Relaxed crystal structures

Ir2Pd3 (R-3m), relaxed in r2SCAN:
{"group": "R-3m", "cell": {"a": 2.744, "c": 33.53}, "sites": [["Ir", "6c", 0, 0, 0.1984], ["Pd", "3a", 0, 0, 0], ["Pd", "6c", 0, 0, 0.4014]]}

MoPd4 (R-3m), relaxed in r2SCAN:
{"group": "R-3m", "cell": {"a": 2.763, "c": 33.959}, "sites": [["Mo", "3a", 0, 0, 0], ["Pd", "6c", 0, 0, 0.2004], ["Pd", "6c", 0, 0, 0.3984]]}

Co2Pd3 (R-3m), relaxed in r2SCAN:
{"group": "R-3m", "cell": {"a": 2.692, "c": 32.246}, "sites": [["Co", "6c", 0, 0, 0.1959], ["Pd", "3a", 0, 0, 0], ["Pd", "6c", 0, 0, 0.406]]}

Pd3Ag2 (R-3m), relaxed in r2SCAN:
{"group": "R-3m", "cell": {"a": 2.809, "c": 34.609}, "sites": [["Pd", "3a", 0, 0, 0], ["Pd", "6c", 0, 0, 0.3984], ["Ag", "6c", 0, 0, 0.2015]]}

Pd4Ag (R-3m), relaxed in r2SCAN:
{"group": "R-3m", "cell": {"a": 2.785, "c": 34.309}, "sites": [["Ag", "3a", 0, 0, 0], ["Pd", "6c", 0, 0, 0.1994], ["Pd", "6c", 0, 0, 0.4014]]}

WPd4 (R-3m), relaxed in r2SCAN:
{"group": "R-3m", "cell": {"a": 2.772, "c": 33.911}, "sites": [["W", "3a", 0, 0, 0], ["Pd", "6c", 0, 0, 0.2004], ["Pd", "6c", 0, 0, 0.3984]]}

Rh26Pd39C (R-3), no spin, relaxed in r2SCAN:
{"group": "R-3", "cell": {"a": 9.898, "c": 33.443}, "sites": [["Pd", "3a", 0, 0, 0], ["Pd", "18f", 0.0774, 0.3077, 0], ["Pd", "18f", 0.1535, 0.6151, -0.0003], ["Rh", "6c", 0, 0, 0.1982], ["Rh", "18f", 0.0729, 0.302, 0.1987], ["Rh", "18f", 0.1446, 0.6121, 0.2001], ["Rh", "18f", 0.9233, 0.6926, 0.1979], ["Rh", "18f", 0.8449, 0.3829, 0.198], ["Pd", "6c", 0, 0, 0.4005], ["Pd", "18f", 0.0783, 0.3086, 0.4015], ["Pd", "18f", 0.1538, 0.6139, 0.4016], ["Pd", "18f", 0.9239, 0.6912, 0.4014], ["Pd", "18f", 0.8459, 0.3835, 0.4019], ["C", "3b", 0, 0, 0.5]]}
